Relaxed structures: Fm-3m TiN(100) on Fm-3m Na2S(110)

10 cells of TiN(100) on 3 of Na2S(110), with [01-3] along [001]; the film is strained by +2.6% and −3.2% in the plane and +0.4% along its normal. The learned potential PET-MAD placed the film on the substrate, for up to three pairs of terminations. DFT then relaxed up to 6 Å on each side of the interface, with the rest of the substrate held and the rest of the film rigid, and the same atoms of each slab alone.

The interface (60 N, 48 Na, 24 S and 60 Ti atoms), relaxed in r2SCAN+rVV10:
192
Lattice="0 6.4759 0 -13.7374 0 0 0 0 43.2" pbc="T T F"
Na -13.734 1.747 6.934
Na -9.155 1.747 6.934
Na -4.576 1.747 6.934
Na -13.733 4.723 6.941
Na -9.154 4.723 6.941
Na -4.575 4.723 6.941
S -11.443 3.237 6.963
S -6.864 3.237 6.963
S -2.285 3.237 6.963
S -9.159 0.001 9.115
S -4.579 0.001 9.115
S 0 0.001 9.115
Na -11.447 1.627 9.195
Na -6.868 1.627 9.195
Na -2.289 1.627 9.195
Na -11.448 4.849 9.193
Na -6.869 4.849 9.193
Na -2.29 4.849 9.193
Na -9.158 1.619 11.463
Na -4.579 1.619 11.463
Na 0 1.619 11.463
S -11.448 3.238 11.463
S -6.869 3.238 11.463
S -2.29 3.238 11.463
Na -9.158 4.857 11.463
Na -4.579 4.857 11.463
Na 0 4.857 11.463
S -9.158 0 13.753
S -4.579 0 13.753
S 0 0 13.753
Na -11.448 1.619 13.753
Na -6.869 1.619 13.753
Na -2.29 1.619 13.753
Na -11.448 4.857 13.753
Na -6.869 4.857 13.753
Na -2.29 4.857 13.753
Na -9.158 1.619 16.043
Na -4.579 1.619 16.043
Na 0 1.619 16.043
S -11.448 3.238 16.043
S -6.869 3.238 16.043
S -2.29 3.238 16.043
Na -9.158 4.857 16.043
Na -4.579 4.857 16.043
Na 0 4.857 16.043
S -9.158 0 18.332
S -4.579 0 18.332
S 0 0 18.332
Na -11.448 1.619 18.332
Na -6.869 1.619 18.332
Na -2.29 1.619 18.332
Na -11.448 4.857 18.332
Na -6.869 4.857 18.332
Na -2.29 4.857 18.332
Na -9.145 1.637 20.598
Na -4.598 1.635 20.576
Na -0.001 1.609 20.629
S -11.446 3.238 20.641
S -6.883 3.23 20.649
Na -4.564 4.843 20.581
Na -0.006 4.837 20.598
Na -9.164 4.864 20.622
S -2.278 3.246 20.654
S -4.59 0.004 22.732
Na -11.388 1.537 22.823
Na -11.499 4.935 22.845
Na -6.849 4.866 22.835
S -9.184 0.036 22.862
Na -6.905 1.504 22.948
Na -2.346 1.625 22.859
Na -2.238 4.973 22.94
S -13.699 6.435 22.86
N -3.146 2.526 25.538
N -12.769 3.829 25.545
N -5.907 3.844 25.545
Ti -9.326 0.558 25.605
N -7.245 1.241 25.564
N -10.028 2.544 25.552
N -1.814 5.133 25.564
Ti -13.478 5.817 25.619
N -11.401 6.424 25.585
N -0.427 1.274 25.677
N -8.63 5.1 25.659
Ti -2.497 0.581 25.813
Ti -12.097 1.898 25.8
Ti -5.173 1.878 25.777
Ti -7.969 3.184 25.787
Ti -1.085 3.19 25.787
Ti -10.7 4.473 25.796
Ti -3.883 4.488 25.786
Ti -6.552 5.792 25.807
N -4.525 6.421 25.762
N -9.34 0.591 27.706
N -7.965 3.187 27.749
N -13.455 5.782 27.71
N -2.47 0.599 27.777
Ti -7.292 1.236 27.772
Ti -0.405 1.226 27.787
N -12.085 1.901 27.754
N -5.216 1.893 27.761
Ti -10.01 2.508 27.765
Ti -3.147 2.545 27.787
N -1.092 3.186 27.751
Ti -5.911 3.824 27.786
Ti -12.783 3.863 27.766
N -10.709 4.471 27.751
N -3.841 4.478 27.764
Ti -8.652 5.149 27.781
Ti -1.766 5.136 27.776
N -6.587 5.772 27.773
Ti -11.397 6.424 27.757
Ti -4.529 6.424 27.828
Ti -9.341 0.593 29.838
Ti -12.076 1.886 29.836
Ti -5.212 1.894 29.847
Ti -7.966 3.179 29.84
Ti -1.091 3.193 29.841
Ti -10.717 4.486 29.834
Ti -3.845 4.477 29.848
Ti -13.453 5.779 29.838
Ti -2.463 0.591 29.853
N -7.28 1.243 29.894
N -0.404 1.245 29.901
N -10.023 2.539 29.888
N -3.15 2.538 29.899
N -12.771 3.833 29.888
N -5.907 3.834 29.898
N -8.652 5.127 29.898
N -1.776 5.129 29.896
Ti -6.594 5.781 29.851
N -11.396 6.424 29.889
N -4.529 6.423 29.922
N -9.334 0.595 31.976
N -2.466 0.595 31.976
Ti -7.276 1.244 32.006
Ti -0.408 1.244 32.006
N -12.082 1.89 31.976
N -5.213 1.89 31.976
Ti -10.024 2.539 32.006
Ti -3.155 2.539 32.006
N -7.96 3.185 31.976
N -1.092 3.185 31.976
Ti -12.771 3.834 32.006
Ti -5.903 3.834 32.006
N -10.708 4.481 31.976
N -3.839 4.481 31.976
Ti -8.65 5.129 32.006
Ti -1.781 5.129 32.006
N -13.455 5.776 31.976
N -6.587 5.776 31.976
Ti -11.398 6.425 32.006
Ti -4.529 6.425 32.006
Ti -9.335 0.596 34.088
Ti -2.466 0.596 34.088
N -7.273 1.242 34.109
N -0.404 1.242 34.109
Ti -12.083 1.891 34.088
Ti -5.214 1.891 34.088
N -10.02 2.538 34.109
N -3.151 2.538 34.109
Ti -7.961 3.186 34.088
Ti -1.093 3.186 34.088
N -12.768 3.833 34.109
N -5.899 3.833 34.109
Ti -10.709 4.481 34.088
Ti -3.84 4.481 34.088
N -8.646 5.128 34.109
N -1.778 5.128 34.109
Ti -13.456 5.776 34.088
Ti -6.588 5.776 34.088
N -11.394 6.423 34.109
N -4.525 6.423 34.109
Ti -7.273 1.243 36.093
Ti -0.404 1.243 36.093
Ti -10.02 2.538 36.093
Ti -3.152 2.538 36.093
Ti -12.768 3.833 36.093
Ti -5.899 3.833 36.093
Ti -8.647 5.128 36.093
Ti -1.778 5.128 36.093
Ti -11.394 6.424 36.093
Ti -4.525 6.424 36.093
N -9.332 0.596 36.28
N -2.463 0.596 36.28
N -12.079 1.892 36.28
N -5.21 1.892 36.28
N -7.958 3.187 36.28
N -1.089 3.187 36.28
N -10.705 4.482 36.28
N -3.837 4.482 36.28
N -13.453 5.777 36.28
N -6.584 5.777 36.28

The strained slab of Fm-3m TiN(100) alone (60 N and 60 Ti atoms), relaxed in r2SCAN+rVV10:
120
Lattice="0 6.4759 0 -13.7374 0 0 0 0 24" pbc="T T F"
N -7.276 1.242 6.667
N -0.407 1.242 6.667
N -10.023 2.537 6.667
N -3.155 2.537 6.667
N -12.771 3.833 6.667
N -5.902 3.833 6.667
N -8.649 5.128 6.667
N -1.78 5.128 6.667
N -11.397 6.423 6.667
N -4.528 6.423 6.667
Ti -9.336 0.595 6.845
Ti -2.467 0.595 6.845
Ti -12.084 1.89 6.845
Ti -5.215 1.89 6.845
Ti -7.962 3.185 6.845
Ti -1.093 3.185 6.845
Ti -10.71 4.48 6.845
Ti -3.842 4.48 6.845
Ti -13.458 5.775 6.845
Ti -6.589 5.776 6.845
N -9.336 0.595 8.819
N -2.467 0.595 8.819
N -12.083 1.89 8.819
N -5.215 1.89 8.819
N -7.962 3.185 8.819
N -1.094 3.185 8.819
N -10.71 4.48 8.819
N -3.841 4.48 8.819
N -13.457 5.775 8.819
N -6.588 5.775 8.819
Ti -7.276 1.242 8.855
Ti -0.407 1.242 8.855
Ti -10.023 2.538 8.855
Ti -3.154 2.538 8.855
Ti -12.771 3.833 8.855
Ti -5.902 3.833 8.855
Ti -8.649 5.128 8.855
Ti -1.78 5.128 8.855
Ti -11.396 6.423 8.855
Ti -4.528 6.423 8.855
Ti -9.335 0.595 10.907
Ti -2.467 0.595 10.907
Ti -12.083 1.89 10.907
Ti -5.214 1.89 10.907
Ti -7.962 3.185 10.907
Ti -1.093 3.185 10.907
Ti -10.709 4.48 10.907
Ti -3.841 4.48 10.907
Ti -13.457 5.776 10.907
Ti -6.588 5.775 10.907
N -7.275 1.242 10.971
N -0.407 1.242 10.971
N -10.023 2.537 10.971
N -3.154 2.537 10.971
N -12.77 3.833 10.971
N -5.902 3.832 10.971
N -8.649 5.128 10.971
N -1.78 5.128 10.971
N -11.396 6.423 10.971
N -4.527 6.423 10.971
N -9.334 0.594 13.046
N -2.466 0.594 13.046
N -12.082 1.889 13.046
N -5.213 1.889 13.046
N -7.96 3.185 13.046
N -1.092 3.185 13.046
N -10.708 4.48 13.046
N -3.839 4.48 13.046
N -13.455 5.775 13.046
N -6.587 5.775 13.046
Ti -7.276 1.243 13.076
Ti -0.408 1.243 13.076
Ti -10.024 2.538 13.076
Ti -3.155 2.538 13.076
Ti -12.771 3.834 13.076
Ti -5.903 3.834 13.076
Ti -8.65 5.129 13.076
Ti -1.781 5.129 13.076
Ti -11.398 6.424 13.076
Ti -4.529 6.424 13.076
Ti -9.335 0.595 15.158
Ti -2.466 0.595 15.158
N -7.273 1.242 15.179
N -0.404 1.242 15.179
Ti -12.083 1.89 15.158
Ti -5.214 1.89 15.158
N -10.02 2.537 15.179
N -3.151 2.537 15.179
Ti -7.961 3.185 15.158
Ti -1.093 3.185 15.158
N -12.768 3.832 15.179
N -5.899 3.832 15.179
Ti -10.709 4.48 15.158
Ti -3.84 4.48 15.158
N -8.646 5.127 15.179
N -1.778 5.127 15.179
Ti -13.456 5.775 15.158
Ti -6.588 5.775 15.158
N -11.394 6.422 15.179
N -4.525 6.422 15.179
Ti -7.273 1.242 17.163
Ti -0.404 1.242 17.163
Ti -10.02 2.537 17.163
Ti -3.152 2.537 17.163
Ti -12.768 3.833 17.163
Ti -5.899 3.833 17.163
Ti -8.647 5.128 17.163
Ti -1.778 5.128 17.163
Ti -11.394 6.423 17.163
Ti -4.525 6.423 17.163
N -9.332 0.596 17.35
N -2.463 0.596 17.35
N -12.079 1.891 17.35
N -5.21 1.891 17.35
N -7.958 3.186 17.35
N -1.089 3.186 17.35
N -10.705 4.481 17.35
N -3.837 4.481 17.35
N -13.453 5.776 17.35
N -6.584 5.776 17.35
